Relaxed structures: P-62m TaN(10-10) on C2/m CuAl(11-2)

7 cells of TaN(10-10) on 2 of CuAl(11-2), with [1-219] along [111]; the film is strained by +4.6% and −2.6% in the plane and −0.4% along its normal. The learned potential PET-MAD placed the film on the substrate, for up to three pairs of terminations. DFT then relaxed up to 6 Å on each side of the interface, with the rest of the substrate held and the rest of the film rigid, and the same atoms of each slab alone.

The interface (50 Al, 50 Cu, 63 N and 63 Ta atoms), relaxed in r2SCAN+rVV10:
226
Lattice="-6.2922 8.5358 0 -6.3123 -8.5358 0 0 0 38.4" pbc="T T F"
Cu -10.741 1.138 6.84
Cu -4.439 1.138 6.84
Al -4.603 -5.048 7.219
Al -11.357 -1.171 7.175
Al -5.055 -1.171 7.175
Al -8.85 -0.246 7.171
Al -2.548 -0.246 7.171
Al -4.593 3.488 7.219
Cu -9.406 -2.795 7.276
Cu -3.104 -2.795 7.276
Al -7.322 -4.212 7.626
Cu -8.658 2.247 7.551
Cu -2.356 2.247 7.551
Al -7.312 4.324 7.626
Al -6.531 -7.497 7.972
Al -6.521 1.038 7.972
Cu -7.28 -1.73 8.114
Cu -7.27 6.806 8.114
Cu -5.272 -3.147 8.586
Cu -5.262 5.389 8.586
Cu -9.486 4.082 9.221
Cu -3.184 4.082 9.221
Al -10.244 1.5 9.31
Al -3.941 1.5 9.31
Al -9.511 -1.954 9.579
Al -3.209 -1.954 9.579
Cu -8.116 0.141 9.717
Cu -1.814 0.141 9.717
Al -7.729 -5.889 9.879
Al -7.719 2.647 9.879
Cu -7.305 -3.393 10.089
Al -5.928 -1.25 10.138
Cu -7.295 5.143 10.089
Al -5.918 7.286 10.138
Al -5.186 -4.796 10.541
Al -5.176 3.74 10.541
Cu -5.982 -7.312 10.626
Cu -5.972 1.224 10.626
Cu -10.222 -0.186 11.172
Cu -3.919 -0.186 11.172
Al -8.976 -4.08 11.722
Cu -8.183 -1.561 11.694
Cu -1.881 -1.561 11.694
Al -8.966 4.455 11.722
Al -8.198 0.922 12.111
Al -1.896 0.922 12.111
Cu -6.849 -5.488 12.235
Cu -6.839 3.048 12.235
Al -6.419 -2.978 12.398
Al -6.409 5.558 12.398
Cu -5.989 -0.468 12.56
Cu -5.978 8.068 12.56
Al -10.932 1.658 12.684
Al -4.63 1.658 12.684
Cu -4.645 -4.392 13.101
Al -10.164 -1.875 13.073
Al -3.862 -1.875 13.073
Cu -4.635 4.143 13.101
Cu -2.595 2.793 13.625
Cu -8.903 2.747 13.664
Cu -6.853 -7.167 14.149
Al -1.367 -1.222 14.184
Cu -6.918 1.317 14.214
Al -7.666 -1.204 14.297
Al -6.863 3.826 14.645
Al -6.92 -4.694 14.674
Cu -5.56 -2.595 14.826
Cu -5.524 5.991 14.754
Al -5.147 -0.128 14.914
Cu -4.672 -6.081 15.023
Al -11.414 -0.07 14.968
Cu -4.669 2.428 15.086
Al -3.318 -3.981 15.201
Al -9.622 -3.97 15.277
Al -2.619 1.009 15.343
Cu -9.649 -1.519 15.617
Cu -3.333 -1.513 15.649
Al -8.95 1.075 15.666
Cu -7.582 5.728 16.163
Cu -7.608 -2.935 16.352
Cu -0.747 -0.49 16.616
Al -6.251 -6.746 16.723
Cu -5.519 -4.348 16.717
Al -6.364 1.637 16.667
Cu -5.441 4.331 16.677
Cu -4.239 0.403 17.123
Al -5.459 -1.94 17.386
Cu -10.762 0.154 17.453
Al -7.617 3.789 17.496
Cu -3.373 -3.421 17.6
Al -8.387 -0.873 17.556
Cu -2.002 1.333 17.649
Al -3.877 2.847 17.587
Cu -9.683 -3.157 17.832
Al -5.831 6.37 17.93
Al -10.45 2.664 18.038
Al -7.559 -4.861 18.133
Al -2.635 -1.21 18.133
Cu -8.342 1.473 18.165
Cu -6.274 0.018 18.505
Ta -0.424 0.214 19.603
Ta -4.942 -3.46 19.717
Ta -7.617 -2.219 19.715
Ta -5.888 2.662 19.673
Ta -10.286 -1.044 19.754
Ta -3.215 1.406 19.81
N -5.949 6.636 19.841
N -4.229 -5.539 19.93
N -6.917 -4.335 19.857
N -9.552 -3.056 19.921
N -2.336 -0.7 19.923
Ta -8.582 3.844 19.877
N -5.125 0.617 20.015
N -7.779 1.824 20.049
N -11.336 0.577 20.821
N -1.43 1.785 20.846
N -3.249 -3.047 20.906
N -5.908 -1.871 20.904
N -8.611 -0.637 20.904
N -4.17 3.067 20.864
N -6.8 4.264 20.88
Ta -5.867 -5.883 21.174
Ta -8.562 -4.636 21.165
Ta -4.035 -1.002 21.219
Ta -6.74 0.23 21.217
Ta -9.451 1.439 21.212
Ta -4.922 5.12 21.178
Ta -7.615 6.344 21.174
N -7.003 -4.723 22.641
Ta -11.682 -0.351 22.619
Ta -1.769 0.857 22.631
Ta -4.49 2.083 22.637
Ta -7.168 3.291 22.649
N -6.067 6.273 22.648
Ta -3.591 -4.023 22.659
N -9.682 -3.502 22.658
Ta -6.282 -2.812 22.655
Ta -8.976 -1.588 22.655
N -2.466 -1.056 22.664
N -5.179 0.158 22.686
N -7.888 1.376 22.692
N -10.593 2.59 22.658
Ta -5.846 -5.849 24.144
Ta -8.543 -4.633 24.144
Ta -4.925 5.128 24.144
Ta -7.622 6.346 24.145
Ta -4.03 -0.97 24.16
Ta -6.737 0.242 24.167
Ta -9.44 1.467 24.16
N -3.232 -3.07 24.419
N -5.933 -1.854 24.423
N -8.637 -0.635 24.423
N -11.34 0.584 24.407
N -1.433 1.806 24.407
N -4.13 3.024 24.408
N -6.826 4.249 24.41
N -4.141 -5.505 25.375
N -6.84 -4.286 25.375
N -9.54 -3.066 25.375
N -2.334 -0.627 25.375
N -5.034 0.592 25.375
N -7.733 1.811 25.375
N -5.927 6.689 25.375
Ta -4.935 -3.413 25.643
Ta -7.635 -2.193 25.643
Ta -10.334 -0.974 25.643
Ta -0.429 0.246 25.643
Ta -3.129 1.465 25.643
Ta -5.829 2.684 25.643
Ta -8.528 3.904 25.643
Ta -7.199 -5.264 27.119
Ta -2.693 -1.605 27.119
Ta -5.393 -0.386 27.119
Ta -8.092 0.833 27.119
Ta -10.792 2.053 27.119
Ta -3.587 4.492 27.119
Ta -6.286 5.711 27.119
N -3.387 -3.504 27.15
N -6.086 -2.285 27.15
N -8.786 -1.065 27.15
N -11.485 0.154 27.15
N -1.58 1.374 27.15
N -4.28 2.593 27.15
N -6.979 3.812 27.15
Ta -4.947 -3.438 28.633
Ta -7.647 -2.218 28.633
Ta -10.346 -0.999 28.633
Ta -0.441 0.22 28.633
Ta -3.141 1.44 28.633
Ta -5.84 2.659 28.633
Ta -8.54 3.879 28.633
N -4.158 -5.538 28.852
N -6.858 -4.318 28.852
N -9.557 -3.099 28.852
N -2.352 -0.66 28.852
N -5.051 0.559 28.852
N -7.751 1.779 28.852
N -5.944 6.656 28.852
N -3.262 -3.129 29.941
N -5.961 -1.91 29.941
N -8.661 -0.691 29.941
N -11.36 0.529 29.941
N -1.455 1.748 29.941
N -4.155 2.968 29.941
N -6.854 4.187 29.941
Ta -5.837 -5.822 30.163
Ta -8.537 -4.603 30.163
Ta -4.031 -0.945 30.163
Ta -6.73 0.275 30.163
Ta -9.43 1.494 30.163
Ta -4.924 5.152 30.163
Ta -7.623 6.372 30.163
N -6.944 -4.621 31.499
N -9.644 -3.402 31.499
N -2.438 -0.963 31.499
N -5.138 0.257 31.499
N -7.837 1.476 31.499
N -10.537 2.695 31.499
N -6.031 6.354 31.499
Ta -3.637 -4.061 31.655
Ta -6.337 -2.842 31.655
Ta -9.036 -1.623 31.655
Ta -11.736 -0.403 31.655
Ta -1.831 0.816 31.655
Ta -4.53 2.035 31.655
Ta -7.23 3.255 31.655

The strained slab of P-62m TaN(10-10) alone (63 N and 63 Ta atoms), relaxed in r2SCAN+rVV10:
126
Lattice="-6.2922 8.5358 0 -6.3123 -8.5358 0 0 0 25.6" pbc="T T F"
Ta -4.997 -3.518 6.9
Ta -7.697 -2.298 6.9
Ta -10.396 -1.079 6.9
Ta -0.491 0.141 6.9
Ta -3.191 1.36 6.9
Ta -5.89 2.579 6.9
Ta -8.59 3.799 6.9
N -4.189 -5.458 7.012
N -6.889 -4.239 7.012
N -9.588 -3.019 7.012
N -2.383 -0.581 7.012
N -5.082 0.639 7.012
N -7.782 1.858 7.012
N -5.976 6.736 7.012
N -3.237 -3.034 7.874
N -5.936 -1.814 7.874
N -8.636 -0.595 7.874
N -11.336 0.625 7.874
N -1.431 1.844 7.874
N -4.13 3.063 7.874
N -6.83 4.283 7.874
Ta -5.862 -5.848 8.236
Ta -8.562 -4.629 8.236
Ta -4.056 -0.971 8.237
Ta -6.755 0.248 8.237
Ta -9.455 1.468 8.236
Ta -4.949 5.126 8.236
Ta -7.648 6.345 8.236
N -7.004 -4.698 9.715
Ta -3.603 -4.001 9.684
N -9.703 -3.479 9.715
Ta -6.302 -2.782 9.684
Ta -9.002 -1.562 9.684
N -2.498 -1.04 9.715
Ta -11.701 -0.343 9.684
N -5.197 0.179 9.715
Ta -1.796 0.877 9.684
N -7.897 1.399 9.715
Ta -4.496 2.096 9.684
N -10.596 2.618 9.715
Ta -7.195 3.315 9.684
N -6.09 6.276 9.715
Ta -5.859 -5.839 11.202
Ta -8.559 -4.619 11.202
Ta -4.053 -0.961 11.202
Ta -6.753 0.258 11.202
Ta -9.452 1.478 11.202
Ta -4.946 5.136 11.202
Ta -7.646 6.355 11.202
N -3.255 -3.06 11.455
N -5.955 -1.84 11.455
N -8.654 -0.621 11.455
N -11.354 0.598 11.455
N -1.449 1.818 11.455
N -4.148 3.037 11.455
N -6.848 4.257 11.455
N -4.158 -5.493 12.421
N -6.858 -4.274 12.421
N -9.557 -3.055 12.421
N -2.352 -0.616 12.421
N -5.051 0.604 12.421
N -7.751 1.823 12.421
N -5.945 6.701 12.421
Ta -4.953 -3.401 12.689
Ta -7.653 -2.182 12.689
Ta -10.352 -0.962 12.689
Ta -0.447 0.257 12.689
Ta -3.147 1.477 12.689
Ta -5.846 2.696 12.689
Ta -8.546 3.915 12.689
Ta -7.217 -5.252 14.165
N -3.405 -3.492 14.195
N -6.104 -2.273 14.195
Ta -2.711 -1.594 14.165
N -8.804 -1.053 14.195
Ta -5.411 -0.374 14.165
N -11.503 0.166 14.195
Ta -8.11 0.845 14.165
N -1.598 1.385 14.195
Ta -10.81 2.064 14.165
N -4.298 2.605 14.195
N -6.997 3.824 14.195
Ta -3.604 4.503 14.165
Ta -6.304 5.723 14.165
Ta -4.965 -3.426 15.678
Ta -7.664 -2.207 15.678
Ta -10.364 -0.987 15.678
Ta -0.459 0.232 15.678
Ta -3.158 1.452 15.678
Ta -5.858 2.671 15.678
Ta -8.557 3.89 15.678
N -4.176 -5.526 15.897
N -6.875 -4.307 15.897
N -9.575 -3.087 15.897
N -2.369 -0.648 15.897
N -5.069 0.571 15.897
N -7.769 1.79 15.897
N -5.962 6.668 15.897
N -3.279 -3.118 16.986
N -5.979 -1.898 16.986
N -8.678 -0.679 16.986
N -11.378 0.54 16.986
N -1.473 1.76 16.986
N -4.172 2.979 16.986
N -6.872 4.199 16.986
Ta -5.855 -5.811 17.208
Ta -8.555 -4.591 17.208
Ta -4.049 -0.933 17.208
Ta -6.748 0.286 17.208
Ta -9.448 1.506 17.208
Ta -4.942 5.164 17.208
Ta -7.641 6.383 17.208
N -6.962 -4.609 18.545
N -9.661 -3.39 18.545
N -2.456 -0.951 18.545
N -5.155 0.268 18.545
N -7.855 1.488 18.545
N -10.555 2.707 18.545
N -6.049 6.365 18.545
Ta -3.655 -4.05 18.701
Ta -6.355 -2.83 18.701
Ta -9.054 -1.611 18.701
Ta -11.754 -0.392 18.701
Ta -1.849 0.828 18.701
Ta -4.548 2.047 18.701
Ta -7.248 3.267 18.701

The interface (50 Al, 50 Cu, 63 N and 63 Ta atoms), relaxed in r2SCAN+rVV10:
226
Lattice="-6.2922 8.5358 0 -6.3123 -8.5358 0 0 0 38.4" pbc="T T F"
Cu -10.741 1.138 6.689
Cu -4.439 1.138 6.689
Al -11.357 -1.171 7.024
Al -5.055 -1.171 7.024
Al -8.85 -0.246 7.02
Al -2.548 -0.246 7.02
Al -4.603 -5.048 7.068
Cu -9.406 -2.795 7.125
Cu -3.104 -2.795 7.125
Al -4.593 3.488 7.068
Cu -8.658 2.247 7.4
Cu -2.356 2.247 7.4
Al -7.322 -4.212 7.475
Al -7.312 4.324 7.475
Al -6.531 -7.497 7.821
Al -6.521 1.038 7.821
Cu -7.28 -1.73 7.963
Cu -7.27 6.806 7.963
Cu -5.272 -3.147 8.435
Cu -5.262 5.389 8.435
Cu -9.486 4.082 9.07
Cu -3.184 4.082 9.07
Al -10.244 1.5 9.159
Al -3.941 1.5 9.159
Al -9.511 -1.954 9.428
Al -3.209 -1.954 9.428
Cu -8.116 0.141 9.566
Cu -1.814 0.141 9.566
Al -7.729 -5.889 9.728
Al -7.719 2.647 9.728
Cu -7.305 -3.393 9.938
Cu -7.295 5.143 9.938
Al -5.928 -1.25 9.987
Al -5.918 7.286 9.987
Al -5.186 -4.796 10.39
Al -5.176 3.74 10.39
Cu -5.982 -7.312 10.475
Cu -5.972 1.224 10.475
Cu -10.222 -0.186 11.021
Cu -3.919 -0.186 11.021
Cu -8.183 -1.561 11.542
Cu -1.881 -1.561 11.542
Al -8.976 -4.08 11.571
Al -8.966 4.455 11.571
Al -8.198 0.922 11.96
Al -1.896 0.922 11.96
Cu -6.849 -5.488 12.084
Cu -6.839 3.048 12.084
Al -6.419 -2.978 12.247
Al -6.409 5.558 12.247
Cu -5.989 -0.468 12.409
Cu -5.978 8.068 12.409
Al -10.932 1.658 12.533
Al -4.63 1.658 12.533
Cu -4.645 -4.392 12.95
Al -10.164 -1.875 12.922
Al -3.862 -1.875 12.922
Cu -4.635 4.143 12.95
Cu -2.596 2.735 13.517
Cu -8.895 2.788 13.506
Cu -6.83 1.389 13.938
Cu -6.906 -7.216 14.08
Al -7.679 -1.217 14.071
Al -1.35 -1.174 14.138
Al -6.885 -4.701 14.442
Al -6.873 3.869 14.542
Cu -5.542 -2.493 14.56
Cu -5.518 5.946 14.681
Al -11.416 -0.124 14.804
Al -5.12 -0.054 14.795
Cu -4.649 -6.133 14.909
Cu -4.642 2.494 14.857
Al -9.595 -3.96 15.026
Al -3.252 -3.934 15.115
Al -8.873 0.983 15.243
Cu -3.346 -1.484 15.445
Cu -9.61 -1.499 15.647
Al -2.652 1.099 15.564
Cu -7.566 -2.856 16.011
Cu -7.547 5.696 16.191
Cu -5.392 -4.191 16.315
Al -6.305 1.796 16.38
Al -6.315 -6.91 16.556
Cu -6.972 -0.591 16.594
Cu -5.521 4.144 16.708
Cu -10.491 0.404 17.107
Cu -4.56 0.099 17.188
Al -5.463 6.625 17.278
Al -7.467 -4.734 17.433
Cu -9.665 -3.492 17.377
Al -2.102 -0.831 17.402
Al -10.141 2.951 17.449
Cu -8.267 1.344 17.507
Cu -3.389 -3.044 17.601
Cu -1.918 1.597 18.048
Al -5.93 -2.583 18.127
Al -8.888 -1.267 18.174
Al -4.286 2.436 18.16
Al -7.47 3.672 18.183
Cu -12.429 0.169 18.513
N -6.811 -4.087 19.188
N -4.921 0.737 19.189
N -5.851 6.782 19.214
N -4.11 -5.458 19.309
N -9.484 -2.882 19.265
N -2.246 -0.529 19.254
N -7.708 1.934 19.3
Ta -6.023 -6.053 19.629
Ta -4.172 -1.204 19.641
Ta -6.846 0.006 19.594
Ta -5.092 4.816 19.601
Ta -7.768 6.024 19.631
Ta -8.746 -4.814 19.736
Ta -9.624 1.148 19.71
Ta -3.745 -4.308 20.938
Ta -1.9 0.579 20.914
Ta -4.628 1.824 20.948
Ta -6.433 -3.053 20.952
Ta -9.133 -1.825 20.98
Ta -11.804 -0.695 20.968
Ta -7.317 3.027 20.979
N -7.54 -6.014 21.101
N -3.034 -2.397 21.076
N -5.738 -1.131 21.094
N -8.401 0.082 21.113
N -11.181 1.256 21.127
N -6.631 4.949 21.111
N -3.966 3.754 21.155
Ta -4.174 -1.231 22.548
Ta -5.99 -6.106 22.554
Ta -8.687 -4.88 22.584
Ta -6.872 -0.009 22.555
Ta -9.583 1.204 22.572
Ta -5.08 4.878 22.574
Ta -7.777 6.085 22.554
N -2.266 -0.325 22.742
N -4.08 -5.206 22.758
N -6.776 -3.982 22.769
N -9.478 -2.769 22.789
N -4.966 0.891 22.76
N -7.675 2.107 22.784
N -5.871 6.974 22.788
N -7.688 -6.447 23.781
N -3.183 -2.785 23.777
N -5.874 -1.567 23.778
N -8.575 -0.352 23.784
N -11.286 0.868 23.787
N -4.079 3.307 23.793
N -6.779 4.527 23.786
Ta -5.088 -3.659 24.015
Ta -7.783 -2.439 24.02
Ta -10.486 -1.222 24.027
Ta -0.586 -0.004 24.015
Ta -3.282 1.214 24.011
Ta -5.982 2.432 24.02
Ta -8.683 3.655 24.015
Ta -7.332 -5.481 25.519
N -3.938 -4.782 25.52
N -6.637 -3.563 25.52
N -9.337 -2.343 25.52
Ta -2.826 -1.823 25.519
Ta -5.526 -0.604 25.519
N -2.131 0.095 25.52
Ta -8.225 0.616 25.519
N -4.831 1.315 25.52
Ta -10.925 1.835 25.519
N -7.531 2.534 25.52
Ta -3.72 4.274 25.519
Ta -6.419 5.493 25.519
N -5.724 7.412 25.52
Ta -5.084 -3.649 27.022
Ta -7.784 -2.43 27.022
Ta -10.483 -1.21 27.022
Ta -0.579 0.009 27.022
Ta -3.278 1.229 27.022
Ta -5.978 2.448 27.022
Ta -8.677 3.667 27.022
N -7.684 -6.43 27.267
N -3.179 -2.772 27.267
N -5.878 -1.553 27.267
N -8.578 -0.333 27.267
N -11.277 0.886 27.267
N -4.072 3.325 27.267
N -6.771 4.544 27.267
N -4.071 -5.199 28.285
N -6.771 -3.979 28.285
N -9.47 -2.76 28.285
N -2.265 -0.321 28.285
N -4.964 0.898 28.285
N -7.664 2.118 28.285
N -5.857 6.995 28.285
Ta -5.982 -6.093 28.495
Ta -8.682 -4.874 28.495
Ta -4.176 -1.216 28.495
Ta -6.875 0.003 28.495
Ta -9.575 1.223 28.495
Ta -5.069 4.881 28.495
Ta -7.769 6.1 28.495
N -7.55 -5.997 29.997
N -3.045 -2.339 29.997
N -5.744 -1.12 29.997
N -8.444 0.1 29.997
N -11.143 1.319 29.997
N -3.938 3.758 29.997
N -6.637 4.977 29.997
Ta -3.716 -4.247 30.068
Ta -6.416 -3.028 30.068
Ta -9.115 -1.808 30.068
Ta -11.815 -0.589 30.068
Ta -1.91 0.631 30.068
Ta -4.609 1.85 30.068
Ta -7.309 3.069 30.068
Ta -5.918 -5.852 31.342
Ta -8.617 -4.633 31.342
Ta -4.112 -0.975 31.342
Ta -6.811 0.245 31.342
Ta -9.511 1.464 31.342
Ta -5.005 5.122 31.342
Ta -7.704 6.342 31.342
N -4.04 -5.3 31.742
N -6.739 -4.081 31.742
N -9.439 -2.861 31.742
N -2.233 -0.422 31.742
N -4.933 0.797 31.742
N -7.632 2.016 31.742
N -5.826 6.894 31.742

The strained slab of P-62m TaN(10-10) alone (63 N and 63 Ta atoms), relaxed in r2SCAN+rVV10:
126
Lattice="-6.2922 8.5358 0 -6.3123 -8.5358 0 0 0 25.6" pbc="T T F"
N -4.098 -5.433 6.498
N -6.797 -4.214 6.498
N -9.497 -2.995 6.498
N -2.291 -0.556 6.497
N -4.991 0.664 6.498
N -7.69 1.883 6.498
N -5.884 6.761 6.498
Ta -5.924 -5.86 7.008
Ta -8.624 -4.64 7.008
Ta -4.118 -0.982 7.008
Ta -6.818 0.236 7.008
Ta -9.517 1.457 7.008
Ta -5.011 5.115 7.008
Ta -7.711 6.334 7.008
Ta -3.723 -4.239 8.208
Ta -6.423 -3.019 8.208
Ta -9.122 -1.8 8.208
Ta -11.822 -0.581 8.208
Ta -1.917 0.638 8.208
Ta -4.617 1.858 8.208
Ta -7.316 3.077 8.208
N -7.53 -6.006 8.4
N -3.024 -2.348 8.4
N -5.723 -1.129 8.4
N -8.423 0.091 8.4
N -11.122 1.31 8.4
N -3.917 3.749 8.4
N -6.616 4.968 8.4
Ta -5.955 -6.065 9.85
Ta -8.654 -4.846 9.85
Ta -4.149 -1.187 9.85
Ta -6.848 0.032 9.85
Ta -9.547 1.251 9.85
Ta -5.042 4.91 9.85
Ta -7.741 6.129 9.85
N -4.044 -5.135 10.028
N -6.743 -3.915 10.028
N -9.443 -2.696 10.028
N -2.237 -0.257 10.028
N -4.937 0.962 10.028
N -7.637 2.182 10.028
N -5.83 7.059 10.028
N -7.659 -6.4 11.061
N -3.153 -2.742 11.061
N -5.853 -1.522 11.061
N -8.552 -0.303 11.061
N -11.252 0.917 11.061
N -4.046 3.355 11.061
N -6.746 4.575 11.061
Ta -5.06 -3.607 11.302
Ta -7.759 -2.388 11.302
Ta -10.459 -1.169 11.302
Ta -0.554 0.051 11.302
Ta -3.253 1.27 11.302
Ta -5.953 2.489 11.302
Ta -8.652 3.709 11.302
Ta -7.305 -5.43 12.8
N -3.911 -4.731 12.8
N -6.61 -3.512 12.8
N -9.31 -2.292 12.8
Ta -2.799 -1.772 12.8
Ta -5.499 -0.553 12.8
N -2.104 0.146 12.8
Ta -8.198 0.667 12.8
N -4.804 1.366 12.8
Ta -10.898 1.886 12.8
N -7.503 2.585 12.8
Ta -3.692 4.325 12.8
Ta -6.392 5.544 12.8
N -5.697 7.463 12.8
Ta -5.057 -3.598 14.302
Ta -7.757 -2.379 14.302
Ta -10.456 -1.159 14.302
Ta -0.551 0.06 14.302
Ta -3.251 1.28 14.302
Ta -5.95 2.499 14.302
Ta -8.65 3.718 14.302
N -7.657 -6.379 14.547
N -3.151 -2.721 14.547
N -5.851 -1.502 14.547
N -8.55 -0.282 14.547
N -11.25 0.937 14.547
N -4.044 3.376 14.547
N -6.744 4.595 14.547
N -4.044 -5.148 15.565
N -6.743 -3.928 15.565
N -9.443 -2.709 15.565
N -2.237 -0.27 15.565
N -4.937 0.949 15.565
N -7.636 2.169 15.565
N -5.83 7.046 15.565
Ta -5.955 -6.043 15.775
Ta -8.655 -4.823 15.775
Ta -4.149 -1.165 15.775
Ta -6.848 0.054 15.775
Ta -9.548 1.274 15.775
Ta -5.042 4.932 15.775
Ta -7.741 6.151 15.775
N -7.523 -5.946 17.277
Ta -3.689 -4.196 17.348
Ta -6.388 -2.977 17.348
N -3.017 -2.288 17.277
Ta -9.088 -1.757 17.348
N -5.717 -1.069 17.277
Ta -11.787 -0.538 17.348
N -8.416 0.151 17.277
Ta -1.883 0.682 17.348
N -11.116 1.37 17.277
Ta -4.582 1.901 17.348
Ta -7.282 3.12 17.348
N -3.91 3.809 17.277
N -6.61 5.028 17.277
Ta -5.891 -5.801 18.622
Ta -8.59 -4.582 18.622
Ta -4.084 -0.923 18.622
Ta -6.784 0.296 18.622
Ta -9.483 1.515 18.622
Ta -4.977 5.173 18.622
Ta -7.677 6.393 18.622
N -4.013 -5.249 19.022
N -6.712 -4.029 19.022
N -9.412 -2.81 19.022
N -2.206 -0.371 19.022
N -4.906 0.848 19.022
N -7.605 2.067 19.022
N -5.799 6.945 19.022
